Relaxed structures: Fm-3m VN(100) on R-3m CdCN2(01-12)

9 cells of VN(100) on 4 of CdCN2(01-12), with [01-2] along [4-1-3-1]; the film is strained by +2.5% and −3.9% in the plane and +0.7% along its normal. The learned potential PET-MAD placed the film on the substrate, for up to three pairs of terminations. DFT then relaxed up to 6 Å on each side of the interface, with the rest of the substrate held and the rest of the film rigid, and the same atoms of each slab alone.

The strained slab of Fm-3m VN(100) alone (54 N and 54 V atoms), relaxed in r2SCAN+rVV10:
108
Lattice="7.0657 5.2726 0 -7.0657 5.2726 0 0 0 24" pbc="T T F"
N -5.132 4.062 6.7
N -1.219 4.724 6.701
N 2.702 5.345 6.741
N -2 8.721 6.736
N -0.435 0.608 6.78
N -2.758 2.333 6.777
N 1.152 2.918 6.796
N -3.593 6.444 6.8
N 0.352 7.031 6.775
V -0.827 2.782 7.021
V 3.077 3.362 7.03
V -3.165 4.382 7.031
V 0.762 4.967 7.032
V 4.7 5.441 7.025
V -5.516 5.987 7.024
V -1.615 6.684 7.012
V 2.319 7.404 7.001
V -0.067 9.126 7.024
V -2.792 2.425 8.842
V -5.122 4.111 8.844
V 2.731 5.16 8.844
V -3.562 6.286 8.848
V 0.391 6.91 8.83
V -0.439 0.409 8.856
N -0.804 2.573 8.934
V 1.153 3.014 8.87
N 3.145 3.14 8.942
V -1.189 4.625 8.851
N -5.553 6.164 8.95
N -1.604 6.734 8.936
N 2.331 7.3 8.928
V -1.962 8.858 8.854
N -3.149 4.362 9.004
N 0.757 4.965 9.005
N 4.652 5.618 8.961
N 0.014 8.962 8.951
N -3.574 6.477 10.949
N 0.338 7.085 10.949
N -0.422 0.559 10.962
N -2.816 2.42 10.964
N 1.113 2.99 10.973
N -5.134 4.124 10.957
N -1.209 4.674 10.977
N 2.713 5.261 10.972
N -2.013 8.836 10.958
V -0.845 2.601 11.072
V 3.083 3.224 11.077
V -3.217 4.542 11.139
V 0.706 5.157 11.141
V 4.638 5.732 11.112
V -5.562 6.289 11.102
V -1.629 6.844 11.102
V 2.303 7.389 11.104
V -0.056 9.101 11.089
V -0.377 0.396 13.041
V -2.732 2.153 13.041
N -0.769 2.446 13.041
V 1.193 2.739 13.041
N 3.156 3.032 13.041
V -5.087 3.91 13.041
N -3.125 4.204 13.041
V -1.162 4.496 13.041
N 0.801 4.789 13.041
V 2.764 5.082 13.041
N 4.726 5.375 13.041
N -5.48 5.961 13.041
V -3.517 6.254 13.041
N -1.554 6.547 13.041
V 0.408 6.84 13.041
N 2.371 7.133 13.041
V -1.947 8.597 13.041
N 0.016 8.89 13.041
N -0.376 0.396 15.079
N -2.731 2.153 15.079
N 1.195 2.739 15.079
N -5.086 3.911 15.079
N -1.161 4.496 15.079
N 2.765 5.082 15.079
N -3.516 6.254 15.079
N 0.41 6.84 15.079
N -1.946 8.597 15.079
V -0.769 2.447 15.202
V 3.156 3.033 15.202
V -3.125 4.204 15.202
V 0.801 4.79 15.202
V 4.726 5.376 15.202
V -5.48 5.962 15.202
V -1.555 6.548 15.202
V 2.371 7.133 15.202
V 0.016 8.891 15.202
V -0.379 0.394 17.005
V -2.734 2.152 17.005
V 1.192 2.738 17.005
V -5.089 3.909 17.005
V -1.164 4.495 17.005
V 2.762 5.081 17.005
V -3.519 6.253 17.005
V 0.406 6.839 17.005
V -1.949 8.596 17.005
N -0.768 2.447 17.259
N 3.157 3.033 17.259
N -3.124 4.205 17.259
N 0.802 4.79 17.259
N 4.727 5.376 17.259
N -5.479 5.962 17.259
N -1.554 6.548 17.259
N 2.372 7.134 17.259
N 0.017 8.891 17.259
